Relaxed structures: TaNb4Cu4Si4

One point defect at a time was put into TaNb4Cu4Si4: Si vacancy; Cu vacancy; Nb vacancy. The perfect cell has 26 atoms. Its lattice was held, and the atoms relaxed.

TaNb4Cu4Si4 (I4/m), relaxed in r2SCAN:
{"group": "I4/m", "cell": {"a": 10.163, "c": 3.593}, "sites": [["Cu", "8h", 0.0809, 0.3964, 0.5], ["Nb", "8h", 0.1295, 0.8046, 0.5], ["Si", "8h", 0.0585, 0.2534, 0], ["Ta", "2a", 0, 0, 0]]}

TaNb4Cu4Si4 (I4/m), relaxed in PBEsol:
{"group": "I4/m", "cell": {"a": 10.118, "c": 3.574}, "sites": [["Cu", "8h", 0.081, 0.3965, 0.5], ["Nb", "8h", 0.1292, 0.8044, 0.5], ["Si", "8h", 0.0589, 0.2531, 0], ["Ta", "2a", 0, 0, 0]]}

TaNb4Cu4Si4 (I4/m), relaxed in r2SCAN+D3(BJ)-ATM:
{"group": "I4/m", "cell": {"a": 10.132, "c": 3.582}, "sites": [["Cu", "8h", 0.0806, 0.3965, 0.5], ["Nb", "8h", 0.1296, 0.8044, 0.5], ["Si", "8h", 0.0585, 0.2535, 0], ["Ta", "2a", 0, 0, 0]]}

A neutral Si vacancy in TaNb4Cu4Si4 (I4/m), 26-atom cell, relaxed in r2SCAN:
25
Lattice="0 0 7.1868 -5.0816 -5.0816 -1.7967 5.0816 -5.0816 -1.7967" pbc="T T T"
Nb 1.342 -8.224 -1.818
Cu -0.858 -6.08 -1.802
Si 2.534 -5.666 -1.799
Cu -1.106 -4.274 -0.094
Si -0.589 -7.565 -0.024
Nb -3.104 -6.395 0.033
Cu 1.068 -5.919 -0.013
Nb 3.091 -3.752 -0.008
Si 0.61 -2.565 -0.004
Nb 1.306 -8.191 1.799
Cu -0.789 -6.133 1.803
Si 2.508 -5.671 1.798
Ta -5.069 -5.081 1.809
Si -2.46 -4.486 1.801
Cu 0.819 -4.029 1.79
Nb -1.305 -1.99 1.794
Si -0.569 -7.585 3.615
Nb -3.096 -6.415 3.56
Cu 1.053 -5.889 3.604
Nb 3.089 -3.731 3.6
Si 0.565 -2.602 3.601
Cu -1.136 -4.278 3.703
Ta -5.022 -5.069 5.373
Cu 0.808 -4.039 5.398
Nb -1.344 -2.007 5.397

A neutral Si vacancy in TaNb4Cu4Si4 (I4/m), 26-atom cell, relaxed in PBEsol:
25
Lattice="0 0 7.1484 -5.0591 -5.0591 -1.7871 5.0591 -5.0591 -1.7871" pbc="T T T"
Nb 1.334 -8.183 -1.808
Cu -0.872 -6.056 -1.792
Si 2.531 -5.644 -1.789
Cu -1.117 -4.249 -0.109
Si -0.584 -7.536 -0.023
Nb -3.087 -6.365 0.027
Cu 1.061 -5.891 -0.015
Nb 3.08 -3.741 -0.006
Si 0.608 -2.557 -0.003
Nb 1.3 -8.153 1.793
Cu -0.789 -6.104 1.793
Si 2.501 -5.65 1.788
Ta -5.043 -5.058 1.798
Si -2.45 -4.461 1.791
Cu 0.811 -4.017 1.782
Nb -1.297 -1.984 1.785
Nb -3.08 -6.381 3.546
Si -0.569 -7.554 3.596
Cu 1.047 -5.864 3.587
Nb 3.08 -3.721 3.58
Si 0.57 -2.587 3.58
Cu -1.142 -4.251 3.697
Ta -4.99 -5.047 5.345
Cu 0.808 -4.024 5.368
Nb -1.33 -1.996 5.367

A neutral Si vacancy in TaNb4Cu4Si4 (I4/m), 26-atom cell, relaxed in r2SCAN+D3(BJ)-ATM:
25
Lattice="0 0 7.1649 -5.0662 -5.0662 -1.7912 5.0662 -5.0662 -1.7912" pbc="T T T"
Nb 1.342 -8.199 -1.816
Cu -0.858 -6.06 -1.795
Si 2.526 -5.649 -1.794
Cu -1.102 -4.261 -0.094
Si -0.585 -7.542 -0.024
Nb -3.091 -6.374 0.031
Cu 1.063 -5.899 -0.014
Nb 3.081 -3.742 -0.007
Si 0.607 -2.559 -0.003
Nb 1.305 -8.166 1.797
Cu -0.784 -6.114 1.797
Si 2.499 -5.654 1.793
Ta -5.053 -5.066 1.802
Si -2.451 -4.472 1.795
Cu 0.813 -4.018 1.785
Nb -1.302 -1.986 1.789
Si -0.568 -7.56 3.605
Nb -3.085 -6.393 3.55
Cu 1.047 -5.867 3.594
Nb 3.08 -3.721 3.588
Si 0.563 -2.595 3.589
Cu -1.134 -4.266 3.695
Ta -5.006 -5.054 5.356
Cu 0.806 -4.027 5.382
Nb -1.343 -2.005 5.38

A neutral Cu vacancy in TaNb4Cu4Si4 (I4/m), 26-atom cell, relaxed in r2SCAN:
25
Lattice="0 0 7.1868 -5.0816 -5.0816 -1.7967 5.0816 -5.0816 -1.7967" pbc="T T T"
Nb 1.323 -8.151 -1.798
Cu -0.824 -6.135 -1.795
Si 2.452 -5.606 -1.795
Si 0.62 -2.662 -0.102
Si -0.592 -7.587 -0.002
Nb -3.119 -6.403 -0.002
Cu 1.045 -5.882 -0.005
Cu -1.051 -4.27 -0.002
Nb 3.102 -3.774 0.006
Ta 0.009 -0.015 0.008
Nb 1.317 -8.177 1.797
Cu -0.822 -6.131 1.796
Si 2.499 -5.681 1.794
Si -2.511 -4.483 1.789
Cu 0.825 -4.006 1.798
Nb -1.304 -1.981 1.779
Si -0.594 -7.587 3.596
Nb -3.085 -6.381 3.595
Cu 1.041 -5.874 3.599
Cu -1.057 -4.255 3.595
Nb 3.104 -3.764 3.588
Ta 0.002 -0.015 3.585
Si 0.616 -2.656 3.696
Si -2.492 -4.478 5.397
Nb -1.326 -1.976 5.407

A neutral Cu vacancy in TaNb4Cu4Si4 (I4/m), 26-atom cell, relaxed in PBEsol:
25
Lattice="0 0 7.1484 -5.0591 -5.0591 -1.7871 5.0591 -5.0591 -1.7871" pbc="T T T"
Nb 1.315 -8.114 -1.788
Cu -0.819 -6.104 -1.786
Si 2.438 -5.579 -1.784
Si 0.624 -2.658 -0.114
Si -0.591 -7.557 -0.002
Nb -3.108 -6.377 -0.002
Cu 1.036 -5.851 -0.004
Cu -1.047 -4.251 -0.005
Nb 3.089 -3.757 0.006
Ta 0.007 -0.019 0.007
Nb 1.31 -8.139 1.787
Cu -0.821 -6.103 1.786
Si 2.491 -5.658 1.784
Si -2.502 -4.458 1.779
Cu 0.823 -3.984 1.788
Nb -1.293 -1.972 1.768
Si -0.592 -7.557 3.576
Nb -3.066 -6.347 3.576
Cu 1.033 -5.843 3.578
Cu -1.054 -4.236 3.579
Nb 3.092 -3.749 3.568
Ta 0.004 -0.019 3.567
Si 0.62 -2.653 3.69
Si -2.488 -4.456 5.369
Nb -1.321 -1.966 5.379

A neutral Cu vacancy in TaNb4Cu4Si4 (I4/m), 26-atom cell, relaxed in r2SCAN+D3(BJ)-ATM:
25
Lattice="0 0 7.1649 -5.0662 -5.0662 -1.7912 5.0662 -5.0662 -1.7912" pbc="T T T"
Nb 1.321 -8.125 -1.792
Cu -0.818 -6.113 -1.79
Si 2.441 -5.586 -1.789
Si 0.618 -2.659 -0.106
Si -0.59 -7.564 -0.003
Nb -3.11 -6.386 -0.001
Cu 1.039 -5.859 -0.005
Cu -1.047 -4.26 -0.003
Nb 3.092 -3.761 0.005
Ta 0.008 -0.016 0.007
Nb 1.315 -8.151 1.792
Cu -0.818 -6.112 1.79
Si 2.49 -5.663 1.789
Si -2.502 -4.47 1.784
Cu 0.82 -3.993 1.792
Nb -1.302 -1.976 1.773
Si -0.591 -7.563 3.585
Nb -3.074 -6.362 3.585
Cu 1.035 -5.85 3.589
Cu -1.053 -4.244 3.586
Nb 3.095 -3.752 3.577
Ta 0.002 -0.017 3.575
Si 0.615 -2.653 3.69
Si -2.485 -4.465 5.381
Nb -1.325 -1.971 5.39

A neutral Nb vacancy in TaNb4Cu4Si4 (I4/m), 26-atom cell, relaxed in r2SCAN:
25
Lattice="0 0 7.1868 -5.0816 -5.0816 -1.7967 5.0816 -5.0816 -1.7967" pbc="T T T"
Si 2.558 -5.774 -1.887
Nb 1.299 -8.155 -1.785
Cu -0.822 -6.108 -1.791
Si -0.578 -7.576 -0.01
Nb -3.08 -6.409 -0.008
Cu 1.091 -5.871 -0.004
Cu -1.042 -4.27 0
Nb 3.082 -3.756 -0.001
Si 0.56 -2.567 -0.034
Nb 1.279 -8.173 1.791
Cu -0.836 -6.142 1.792
Ta -5.077 -5.079 1.817
Si -2.502 -4.465 1.793
Cu 0.84 -4.017 1.8
Nb -1.318 -1.97 1.794
Si 2.547 -5.74 1.874
Si -0.595 -7.594 3.608
Nb -3.077 -6.393 3.604
Cu 1.011 -5.882 3.591
Cu -1.061 -4.254 3.6
Nb 3.093 -3.75 3.598
Si 0.558 -2.553 3.626
Ta 5.057 -5.101 5.366
Si -2.528 -4.479 5.402
Cu 0.855 -4.057 5.382

A neutral Nb vacancy in TaNb4Cu4Si4 (I4/m), 26-atom cell, relaxed in PBEsol:
25
Lattice="0 0 7.1484 -5.0591 -5.0591 -1.7871 5.0591 -5.0591 -1.7871" pbc="T T T"
Si 2.56 -5.766 -1.895
Nb 1.286 -8.121 -1.776
Cu -0.821 -6.081 -1.78
Ta 0.003 -10.114 0.023
Si -0.582 -7.544 -0.011
Nb -3.068 -6.377 -0.007
Cu 1.096 -5.852 -0.004
Cu -1.033 -4.252 0.002
Nb 3.066 -3.746 0
Si 0.556 -2.551 -0.04
Nb 1.267 -8.136 1.781
Cu -0.834 -6.113 1.782
Si -2.495 -4.439 1.781
Cu 0.841 -3.997 1.789
Nb -1.308 -1.96 1.786
Si 2.545 -5.73 1.877
Si -0.6 -7.564 3.589
Nb -3.059 -6.357 3.585
Cu 0.994 -5.852 3.571
Cu -1.057 -4.232 3.579
Nb 3.076 -3.731 3.578
Si 0.553 -2.537 3.613
Ta 5.039 -5.074 5.34
Si -2.514 -4.448 5.374
Cu 0.857 -4.046 5.355

A neutral Nb vacancy in TaNb4Cu4Si4 (I4/m), 26-atom cell, relaxed in r2SCAN+D3(BJ)-ATM:
25
Lattice="0 0 7.1649 -5.0662 -5.0662 -1.7912 5.0662 -5.0662 -1.7912" pbc="T T T"
Si 2.553 -5.759 -1.886
Nb 1.297 -8.129 -1.78
Cu -0.819 -6.089 -1.785
Si -0.577 -7.552 -0.01
Nb -3.071 -6.39 -0.007
Cu 1.088 -5.852 -0.005
Cu -1.038 -4.258 0.001
Nb 3.071 -3.746 -0.001
Si 0.557 -2.56 -0.036
Nb 1.278 -8.145 1.786
Cu -0.83 -6.121 1.787
Ta -5.063 -5.063 1.813
Si -2.494 -4.453 1.787
Cu 0.836 -4.005 1.794
Nb -1.317 -1.966 1.79
Si 2.54 -5.723 1.87
Si -0.593 -7.571 3.597
Nb -3.066 -6.375 3.593
Cu 1.006 -5.862 3.58
Cu -1.058 -4.241 3.589
Nb 3.083 -3.737 3.588
Si 0.554 -2.546 3.617
Ta 5.042 -5.084 5.349
Si -2.517 -4.462 5.385
Cu 0.849 -4.047 5.365
